Relaxed point defects in TiGe (Pnma)

Each is one defect in a periodic cell, named by the atoms that it adds and removes. Nearby atoms may have rearranged, and its site needn't be the most stable one. Unless it was free, the lattice is the bulk crystal's, which may come from another functional.

One Ge vacancy (Ge31Ti32, net moment 0.8 μB), relaxed in r2SCAN:
63
Lattice="0 0 10.2163 6.6886 -7.4644 -5.1082 6.6886 7.4644 5.1082" pbc="T T T"
Ge 6.423 -4.805 -3.21
Ti 8.826 -4.655 -1.855
Ge 7.015 -2.801 -1.757
Ge 3.688 -2.81 -0.83
Ge 10.368 -2.799 -0.834
Ti 5.531 -4.655 -0.677
Ti 12.211 -0.947 -0.61
Ti 7.869 -2.817 0.67
Ti 1.201 0.933 0.661
Ti 7.877 0.933 0.675
Ge 3.007 -0.939 0.823
Ge 9.69 -0.942 0.809
Ge 6.353 -0.932 1.73
Ge 6.362 -4.669 1.758
Ti 11.185 0.933 1.831
Ti 4.534 -2.805 1.854
Ti 4.517 0.933 1.868
Ti 8.837 -0.918 3.24
Ti 8.837 2.784 3.24
Ti 8.837 -4.662 3.252
Ti 2.137 -0.944 3.253
Ge 7.006 -6.531 3.374
Ge 7.012 -2.79 3.372
Ge 7.008 0.933 3.366
Ge 7.012 4.656 3.372
Ge 3.68 -2.799 4.274
Ge 10.376 -2.788 4.278
Ge 3.599 0.933 4.272
Ge 10.448 0.933 4.253
Ti 5.479 -0.917 4.422
Ti 12.22 -0.943 4.432
Ti 5.479 2.783 4.422
Ti 5.522 -4.651 4.498
Ti 7.858 -2.821 5.798
Ti 1.185 0.933 5.768
Ti 7.878 0.933 5.781
Ti 7.858 4.687 5.798
Ge 3.019 -0.944 5.942
Ge 9.697 -0.932 5.905
Ge 3.019 2.81 5.942
Ge 9.697 2.798 5.905
Ge 6.358 -0.933 6.838
Ge 6.358 2.799 6.838
Ti 4.572 -2.836 6.958
Ti 4.537 0.933 6.97
Ti 11.224 0.933 6.957
Ti 4.572 4.702 6.958
Ge 6.423 6.671 7.007
Ti 8.842 -0.933 8.337
Ti 8.842 2.799 8.337
Ti 2.148 -0.936 8.36
Ge 7.026 0.933 8.47
Ge 7.015 4.667 8.46
Ge 3.674 0.933 9.399
Ge 10.386 0.933 9.389
Ti 5.5 -0.933 9.521
Ti 5.5 2.799 9.521
Ti 7.869 4.683 10.886
Ge 3.007 2.805 11.039
Ge 9.69 2.808 11.025
Ge 6.353 2.799 11.946
Ge 6.362 6.535 11.974
Ti 4.534 4.671 12.071
